Relaxed crystal structures

SeO2 (Pmc21), relaxed in HSE06+D3:
{"group": "Pmc2_1", "cell": {"a": 5.038, "b": 4.476, "c": 14.922}, "sites": [["Se", "2a", 0, 0.0098, 0], ["Se", "2a", 0, 0.4678, 0.2518], ["Se", "2b", 0.5, 0.1588, 0.6885], ["Se", "2b", 0.5, 0.3914, 0.9405], ["O", "2a", 0, 0.1124, 0.2338], ["O", "2a", 0, 0.3429, 0.477], ["O", "2b", 0.5, 0.0272, 0.5876], ["O", "2b", 0.5, 0.4713, 0.3402], ["O", "4c", 0.2492, 0.4341, 0.6717], ["O", "4c", 0.2501, 0.1166, 0.9219]]}

SrUO2(SeO3)2 (P-1), relaxed in HSE06+D3:
{"group": "P-1", "cell": {"a": 5.596, "b": 6.743, "c": 11.205, "alpha": 103.98, "beta": 93.06, "gamma": 110.41}, "sites": [["Sr", "2i", 0.1634, 0.2516, 0.4394], ["U", "2i", 0.3322, 0.739, 0.838], ["Se", "2i", 0.191, 0.1859, 0.8749], ["Se", "2i", 0.236, 0.6976, 0.3391], ["O", "2i", 0.0552, 0.5157, 0.6586], ["O", "2i", 0.0583, 0.6598, 0.911], ["O", "2i", 0.1858, 0.9825, 0.7505], ["O", "2i", 0.1861, 0.8984, 0.4408], ["O", "2i", 0.3848, 0.4159, 0.8444], ["O", "2i", 0.3941, 0.1292, 0.9695], ["O", "2i", 0.3962, 0.1841, 0.24], ["O", "2i", 0.4288, 0.6249, 0.4222]]}

SrSeO4 (P21/c), relaxed in HSE06+D3:
{"group": "P2_1/c", "cell": {"a": 6.828, "b": 7.295, "c": 8.593, "beta": 127.1}, "sites": [["Sr", "4e", 0.1778, 0.1564, 0.2786], ["Se", "4e", 0.3104, 0.6646, 0.1948], ["O", "4e", 0.1197, 0.6617, 0.6157], ["O", "4e", 0.1925, 0.5048, 0.248], ["O", "4e", 0.33, 0.6089, 0.0204], ["O", "4e", 0.4085, 0.214, 0.1223]]}

Au2(SeO3)2(SeO4) (Cmc21), relaxed in HSE06+D3:
{"group": "Cmc2_1", "cell": {"a": 16.811, "b": 6.267, "c": 8.335}, "sites": [["Au", "8b", 0.1594, 0.0261, 0], ["Se", "4a", 0, 0.1414, 0.3506], ["Se", "8b", 0.1613, 0.4653, 0.6197], ["O", "4a", 0, 0.2401, 0.5282], ["O", "4a", 0, 0.2975, 0.1988], ["O", "8b", 0.0781, 0.029, 0.8286], ["O", "8b", 0.1531, 0.3387, 0.9805], ["O", "8b", 0.1686, 0.2829, 0.4672], ["O", "8b", 0.2402, 0.023, 0.1729]]}

MgSeO3 (Pnma), relaxed in HSE06+D3:
{"group": "Pnma", "cell": {"a": 5.859, "b": 7.565, "c": 4.965}, "sites": [["Mg", "4a", 0, 0, 0], ["Se", "4c", 0.0193, 0.25, 0.482], ["O", "4c", 0.0685, 0.25, 0.8199], ["O", "8d", 0.1809, 0.0785, 0.3621]]}

K2Se2O7 (C2/c), relaxed in HSE06+D3:
{"group": "C2/c", "cell": {"a": 12.738, "b": 7.475, "c": 7.431, "beta": 94.1}, "sites": [["K", "8f", 0.1449, 0.1472, 0.3675], ["Se", "8f", 0.1061, 0.3218, 0.8734], ["O", "4e", 0, 0.5681, 0.25], ["O", "8f", 0.0552, 0.1999, 0.0235], ["O", "8f", 0.1638, 0.2004, 0.7309], ["O", "8f", 0.173, 0.4906, 0.9487]]}

CaUO2(SeO3)2 (P-1), relaxed in HSE06+D3:
{"group": "P-1", "cell": {"a": 5.493, "b": 6.613, "c": 10.944, "alpha": 103.49, "beta": 92.94, "gamma": 111.08}, "sites": [["Ca", "2i", 0.1693, 0.2489, 0.439], ["U", "2i", 0.3328, 0.7397, 0.8327], ["Se", "2i", 0.1824, 0.1861, 0.8725], ["Se", "2i", 0.2411, 0.7064, 0.3501], ["O", "2i", 0.0525, 0.648, 0.9068], ["O", "2i", 0.0553, 0.5149, 0.6497], ["O", "2i", 0.1727, 0.9796, 0.7448], ["O", "2i", 0.1845, 0.9055, 0.4553], ["O", "2i", 0.3933, 0.4179, 0.8412], ["O", "2i", 0.3901, 0.1746, 0.2481], ["O", "2i", 0.3824, 0.1237, 0.9699], ["O", "2i", 0.4315, 0.6222, 0.4319]]}

CaSeO4 (I41/a), relaxed in HSE06+D3:
{"group": "I4_1/a", "origin": 2, "cell": {"a": 5.019, "c": 11.529}, "sites": [["Ca", "4a", 0, 0.25, 0.125], ["Se", "4b", 0, 0.25, 0.625], ["O", "16f", 0.1325, 0.0096, 0.7015]]}

SrSeO3 (Pnma), relaxed in HSE06+D3:
{"group": "Pnma", "cell": {"a": 12.354, "b": 5.435, "c": 4.408}, "sites": [["Sr", "4c", 0.15, 0.25, 0.0312], ["Se", "4c", 0.4221, 0.25, 1.0003], ["O", "4c", 0.4451, 0.25, 0.6235], ["O", "8d", 0.164, 0.5107, 0.5364]]}

Ge(SeO3)2 (P21/c), relaxed in HSE06+D3:
{"group": "P2_1/c", "cell": {"a": 5.043, "b": 6.72, "c": 8.747, "beta": 124.14}, "sites": [["Ge", "2a", 0, 0, 0], ["Se", "4e", 0.3174, 0.1766, 0.8015], ["O", "4e", 0.1977, 0.0823, 0.2455], ["O", "4e", 0.2826, 0.7192, 0.5809], ["O", "4e", 0.2895, 0.1633, 0.9876]]}

Au2O(SeO3)2 (Pba2), relaxed in HSE06+D3:
{"group": "Pba2", "cell": {"a": 6.962, "b": 11.373, "c": 3.992}, "sites": [["Au", "4c", 0.1931, 0.0643, 0], ["Se", "4c", 0.1047, 0.3268, 0.2588], ["O", "2a", 0, 0, 0.6996], ["O", "4c", 0.0376, 0.2104, 0.0122], ["O", "4c", 0.121, 0.626, 0.3479], ["O", "4c", 0.1616, 0.4172, 0.9324]]}

Nd4O4Se3 (Amm2), relaxed in HSE06+D3:
{"group": "Amm2", "cell": {"a": 8.382, "b": 3.966, "c": 12.732}, "sites": [["Nd", "2a", 0, 0, 0], ["Nd", "2b", 0.5, 0, 0.0188], ["Nd", "4c", 0.236, 0, 0.6855], ["O", "2a", 0, 0, 0.5886], ["O", "2b", 0.5, 0, 0.6183], ["O", "4c", 0.2436, 0, 0.0884], ["Se", "2a", 0, 0, 0.3121], ["Se", "4c", 0.3545, 0, 0.3573]]}

Sm2O2Se (P-3m1), relaxed in HSE06+D3:
{"group": "P-3m1", "cell": {"a": 3.887, "c": 6.859}, "sites": [["Sm", "2d", "1/3", "2/3", 0.2885], ["O", "2d", "1/3", "2/3", 0.6262], ["Se", "1a", 0, 0, 0]]}
